Relaxed structures: amorphous Co53Ni24B23

A learned potential made each cell by melting and quenching, and DFT then relaxed it at 0 K.

A cell of the glass, with its volume free (23 B, 53 Co and 24 Ni atoms), relaxed in r2SCAN:
100
Lattice="9.8617 0 0 0 9.8617 0 0 0 9.8617" pbc="T T T"
Ni 5.31 1.374 0.031
Co 3.885 3.361 0.03
Ni 6.933 5.635 0.048
Co 6.844 7.988 0.002
Co 3.339 9.075 0.061
Co 7.804 2.007 0.214
Co 1.46 4.241 0.41
B 5.387 9.282 0.445
Co 8.949 9.716 0.38
B 3.318 1.375 0.61
Co 0.989 8.132 0.564
Co 2.834 6.707 0.725
Co 9.002 4.595 0.781
Co 0.145 2.294 1.025
Co 6.211 3.53 0.995
Ni 4.88 5.523 1.077
Co 8.763 6.968 1.108
Ni 1.587 0.45 1.246
Co 4.704 7.854 1.634
B 4.532 2.392 1.763
Co 6.894 9.793 1.824
B 8.608 1.082 1.971
Co 2.911 4.662 1.982
Ni 0.968 6.286 2.15
Co 4.3 0.35 2.24
Co 2.562 2.38 2.253
Co 7.085 5.202 2.445
Co 6.853 7.454 2.358
Co 8.281 3.107 2.502
Ni 2.435 8.455 2.486
Ni 9.554 9.062 2.586
B 9.103 5.36 2.663
Co 6.16 1.967 2.875
Co 0.712 3.906 2.896
B 5.283 6.202 2.995
Co 4.978 4.081 3.056
Co 0.412 1.488 3.189
Co 3.343 6.452 3.286
B 0.993 7.758 3.663
Ni 8.958 7.013 3.782
Co 8.114 1.069 3.916
B 5.525 0.371 4.039
Co 4.774 8.362 3.99
Ni 2.302 0.369 4.091
Co 7.313 8.813 4.123
Ni 4.118 2.021 4.181
B 1.938 2.343 4.24
B 9.142 2.855 4.342
B 7.236 3.056 4.251
Co 2.894 4.103 4.275
Ni 8.426 4.741 4.468
Ni 1.212 5.838 4.465
B 4.632 5.483 4.635
Ni 6.45 6.458 4.608
Co 0.065 9.08 4.996
Ni 2.465 7.986 5.09
B 3.097 6.043 5.256
Co 6.179 1.627 5.442
Co 0.768 3.746 5.41
Co 5.762 3.943 5.402
Co 0.261 1.526 5.613
B 0.405 7.197 5.562
Ni 4.183 0.226 5.828
Ni 8.031 0.314 6.08
Co 8.199 7.585 6.07
Ni 6.048 8.627 6.07
Co 2.533 2.275 6.216
Ni 8.184 3.016 6.15
Co 1.851 0.034 6.504
Co 3.642 4.465 6.468
Co 4.708 6.671 6.547
Co 9.46 5.538 6.574
Co 7.041 5.485 6.68
Ni 1.959 6.261 6.842
B 9.713 9.791 6.994
B 6.534 3.446 7.213
Co 4.778 2.436 7.348
Co 0.419 7.931 7.446
Co 3.267 8.385 7.489
Ni 1.119 3.932 7.719
B 6.493 7.413 7.68
Co 6.962 1.463 7.859
B 3.014 3.294 8.017
Co 9.409 1.695 8.063
Ni 8.047 9.024 8.069
Co 3.353 0.885 8.206
Co 5.391 9.337 8.18
Ni 5.328 4.758 8.314
Co 8.272 6.564 8.344
Ni 8.028 3.974 8.461
Ni 3.038 5.302 8.7
B 2.185 7.272 8.722
Co 1.104 9.784 8.749
B 6.141 3.02 8.918
Co 4.757 7.098 9.023
Co 0.591 6.032 9.114
Co 1.775 2.161 9.239
B 9.763 3.347 9.185
B 9.269 7.962 9.265
B 6.947 0.155 9.527

A cell of the glass, with its volume free (23 B, 53 Co and 24 Ni atoms), relaxed in r2SCAN:
100
Lattice="9.8546 0 0 0 9.8546 0 0 0 9.8546" pbc="T T T"
B 2.001 2.852 0.126
Co 6.651 6.768 0.234
Co 0.07 9.078 0.292
Co 4.116 6.698 0.383
Co 0.37 6.401 0.519
Co 0.207 1.959 0.585
Co 2.442 4.804 0.633
Co 2.79 8.907 0.623
B 2.649 1.322 0.798
Ni 3.942 2.946 0.957
Co 5.39 4.804 1.004
B 2.244 6.805 1.042
Co 0.014 4.16 1.326
Co 8.13 0.939 1.576
Ni 4.434 0.671 1.653
Ni 6.255 2.659 1.727
Ni 7.624 4.882 1.708
B 4.566 8.457 1.684
Ni 8.417 7.715 1.847
Ni 6.436 9.118 1.837
B 8.383 2.947 2.026
Ni 1.423 0.532 2.059
Co 1.91 2.962 2.247
Co 1.081 8.016 2.187
B 9.229 5.974 2.287
B 9.505 9.509 2.348
Co 5.694 6.753 2.358
Co 3.685 4.807 2.744
Ni 1.365 5.668 2.745
Co 3.363 7.226 2.756
Co 9.806 1.941 3.273
Co 3.076 9.472 3.344
Co 5.906 4.401 3.392
B 7.033 7.908 3.421
Co 5.872 1.144 3.479
Co 4.022 2.583 3.506
Co 9.21 4.448 3.614
Co 8.092 9.567 3.771
Co 7.692 2.42 3.891
Ni 7.429 6.058 3.898
Co 5.278 8.807 3.916
Ni 9.482 7.175 4.015
B 1.779 7.572 4.068
Co 0.719 9.342 4.181
Co 2.016 1.462 4.41
Co 1.568 3.741 4.417
Co 5.018 6.51 4.57
B 4.346 4.531 4.75
B 0.67 5.616 4.816
Ni 2.692 5.853 4.81
B 7.527 4.208 4.964
Ni 4.18 0.773 5.289
Ni 5.819 3.04 5.29
Ni 3.393 8.14 5.327
B 9.084 8.673 5.374
Co 6.81 0.682 5.577
Co 9.298 3.314 5.626
Co 7.1 7.991 5.56
Ni 9.272 0.868 5.735
Co 3.471 3.118 5.887
Co 8.745 5.711 5.949
Co 1.032 7.44 6.022
B 5.297 9.024 5.988
Co 6.264 5.441 6.065
Co 1.792 9.811 6.279
Co 1.399 2.307 6.587
Co 1.301 4.799 6.615
Co 3.841 5.352 6.812
B 5.148 3.829 7.122
B 2.868 7.485 7.097
B 3.213 1.502 7.187
Ni 5.308 1.768 7.212
Ni 5.044 7.427 7.218
Co 7.306 3.717 7.281
Co 9.005 8.652 7.351
B 0.276 0.52 7.509
B 9.222 4.469 7.456
Co 3.847 9.458 7.472
Co 6.563 9.45 7.648
Co 7.422 6.948 7.729
Ni 9.278 2.458 7.804
Co 0.042 6.409 7.95
B 7.144 1.851 8.116
Ni 3.062 3.373 8.301
Ni 1.494 8.468 8.299
Ni 5.745 5.401 8.411
Co 2.331 6.086 8.535
Co 1.678 1.142 8.743
B 3.47 7.871 8.719
Co 8.615 0.674 8.89
Co 0.724 4.126 8.937
Ni 5.594 3.171 9.084
Co 4.026 1.144 9.177
B 4.055 4.852 9.247
Co 8.204 5.184 9.18
B 8.787 7.33 9.351
Ni 5.11 8.765 9.541
Co 7.546 8.784 9.663
Ni 6.322 1.008 9.759
Co 7.94 2.957 9.83

A cell of the glass, with its volume free (23 B, 53 Co and 24 Ni atoms), relaxed in r2SCAN:
100
Lattice="9.8581 0 0 0 9.8581 0 0 0 9.8581" pbc="T T T"
Co 4.946 8.205 0.03
B 7.693 1.225 0.067
Ni 6.186 2.513 0.45
Ni 8.504 3.521 0.585
Co 0.986 2.762 0.658
Co 0.444 5.184 0.723
Co 0.46 7.884 0.655
Co 4.475 0.617 0.817
Ni 2.122 0.738 0.868
Co 9.437 0.417 0.959
Ni 8.263 6.414 1.04
Co 2.832 4.857 1.2
Co 2.706 7.294 1.315
B 6.557 7.743 1.305
Co 6.668 0.129 1.514
B 4.631 3.787 1.547
Co 6.517 4.623 1.627
B 3.242 9.098 1.599
Co 4.887 6.196 1.657
Co 2.968 2.571 2.158
B 9.663 3.262 2.215
Co 7.941 1.86 2.409
Ni 8.547 8.415 2.375
Co 5.2 2.034 2.525
Co 4.982 8.461 2.506
Co 1.248 9.103 2.496
Co 1.008 6.416 2.667
Co 0.848 1.649 2.83
Co 8.516 4.776 2.771
B 3.112 6.033 2.933
Co 6.827 6.726 3.023
Ni 3.482 0.428 3.224
Co 1.385 4.132 3.24
B 8.86 6.688 3.219
Ni 4.097 4.309 3.481
Ni 6.639 3.331 3.722
Co 9.19 0.196 3.834
Co 2.85 7.967 3.774
Co 6.777 9.336 3.789
Co 4.78 6.523 4.109
Ni 9.133 3.056 4.261
Ni 2.61 2.312 4.444
Co 0.473 7.828 4.436
Ni 5.321 1.297 4.728
Co 9.562 5.521 4.702
Ni 1.528 0.08 4.76
Co 7.595 1.345 4.919
B 0.707 1.894 4.923
Co 6.953 5.323 4.904
Co 2.34 5.894 4.914
Co 8.048 7.705 4.984
Ni 4.844 8.712 4.95
B 3.047 4.044 5.267
Co 1.093 3.871 5.819
Co 3.46 0.4 5.863
Co 4.674 5.032 5.891
Co 6.564 3.176 6.013
B 3.964 7.056 5.954
Co 9.494 9.322 6.148
Ni 4.097 2.663 6.211
Ni 2.239 8.032 6.292
B 8.04 6.123 6.37
Co 6.039 7.078 6.384
Co 6.773 9.445 6.384
Co 9.218 1.84 6.5
Co 8.674 4.227 6.469
Co 1.773 1.774 6.7
Co 0.314 6.499 6.707
B 5.133 0.926 6.963
B 2.437 6.091 6.955
B 6.906 1.446 7.097
Ni 4.472 8.766 7.408
B 2.188 9.622 7.422
Co 6.462 4.975 7.486
Ni 8.114 7.686 7.546
Ni 2.945 4.184 7.674
B 1.012 4.981 7.71
Ni 4.237 6.404 7.927
Ni 5.367 2.738 8.09
Co 8.442 0.325 8.164
Co 0.359 3.228 8.201
B 6.29 8.307 8.204
Ni 0.54 8.371 8.167
Co 3.548 1.002 8.329
Co 7.749 2.812 8.256
Ni 8.702 5.305 8.587
Co 0.938 0.802 8.675
B 2.122 2.456 8.667
Ni 6.057 0.414 8.78
Co 1.923 6.293 8.95
B 9.139 7.104 9.165
B 9.215 1.902 9.345
B 1.805 4.208 9.342
Co 6.505 6.53 9.282
Co 2.689 8.767 9.272
B 6.957 4.354 9.42
Co 4.959 4.688 9.517
Ni 3.606 2.825 9.822
B 3.79 6.399 9.803
Co 7.798 8.595 9.807

A cell of the glass, with its volume free (23 B, 53 Co and 24 Ni atoms), relaxed in r2SCAN:
100
Lattice="9.8592 0 0 0 9.8592 0 0 0 9.8592" pbc="T T T"
Co 3.369 8.048 0.123
Co 4.973 0.717 0.184
Co 4.23 3.333 0.278
Co 6.988 6.733 0.345
B 0.643 4.379 0.435
Co 2.573 0.299 0.507
Co 8.375 8.876 0.488
B 2.697 4.712 0.594
Co 6.926 4.043 0.651
Co 7.354 1.74 0.823
Ni 4.899 5.477 0.819
B 5.11 7.537 0.893
Ni 1.858 2.789 1.015
Co 0.371 0.514 1.149
Co 6.347 9.064 1.265
Co 9.341 6.725 1.401
Ni 9.045 4.353 1.832
B 5.565 3.009 1.899
Co 1.658 8.06 1.882
Co 3.817 1.775 1.998
B 7.555 5.728 1.952
B 9.586 8.648 2.033
Ni 1.414 5.317 2.055
Ni 3.558 6.622 2.297
Co 4.159 9.042 2.318
Co 3.564 4.12 2.52
Ni 5.883 1.055 2.566
Ni 0.092 2.246 2.563
Co 6.029 7.074 2.623
Ni 8.236 0.428 2.653
Ni 2.08 0.586 2.869
Co 5.895 4.775 2.862
B 2.073 2.698 3.049
Co 7.48 2.923 3.006
Ni 8.111 7.939 3.162
Co 0.451 6.889 3.752
Co 0.302 9.394 3.835
Co 8.104 5.605 3.853
Co 5.123 2.81 4.037
Co 2.685 8.075 4.025
Co 0.463 4.032 4.066
Co 2.453 5.552 4.145
B 7.123 0.971 4.209
Co 5.945 9.115 4.179
Co 3.941 0.585 4.353
B 3.035 3.4 4.382
Co 4.704 6.853 4.516
Co 9.032 1.863 4.627
B 6.543 4.231 4.64
B 6.818 7.344 4.648
Co 1.68 1.93 4.92
B 2.019 9.793 4.909
B 7.058 2.523 4.955
Co 8.263 9.341 5.153
B 5.69 1.222 5.32
Co 4.453 4.72 5.312
Ni 8.332 4.007 5.625
Co 8.595 7.168 5.677
Co 0.456 5.593 5.774
Ni 1.071 8.176 5.826
Co 6.666 5.773 5.939
Co 3.846 2.258 6.047
Ni 4.107 8.624 5.992
Co 2.188 4.061 6.182
Co 2.855 6.422 6.205
Co 0.168 0.584 6.264
Ni 6.042 3.27 6.446
Co 7.501 1.235 6.512
Co 6.487 8.571 6.512
Co 2.497 0.284 6.813
Co 0.139 2.887 6.868
B 2.024 2.245 7.13
B 8.492 5.422 7.068
Co 4.965 6.696 7.127
Co 5.153 0.663 7.255
Co 4.124 3.978 7.615
B 1.675 5.605 7.633
B 0.967 9.031 7.637
Ni 0.112 6.92 7.697
Ni 8.814 9.09 7.82
Co 7.445 6.994 7.93
Co 2.574 7.931 7.874
B 8.875 1.532 7.987
Co 7.933 3.414 7.957
Co 6.16 4.973 8.442
B 3.728 9.549 8.454
Co 0.923 1.059 8.598
Ni 3.357 1.774 8.56
Ni 1.744 3.814 8.624
Ni 7.057 0.49 8.731
Ni 5.841 2.539 8.699
Ni 3.408 5.741 8.809
Co 5.515 8.539 8.784
B 5.163 6.662 9.128
Co 8.815 5.186 9.217
B 8.936 7.248 9.367
B 8.919 0.705 9.522
Ni 0.749 8.501 9.531
Ni 1.286 6.142 9.644
Ni 9.419 2.756 9.78
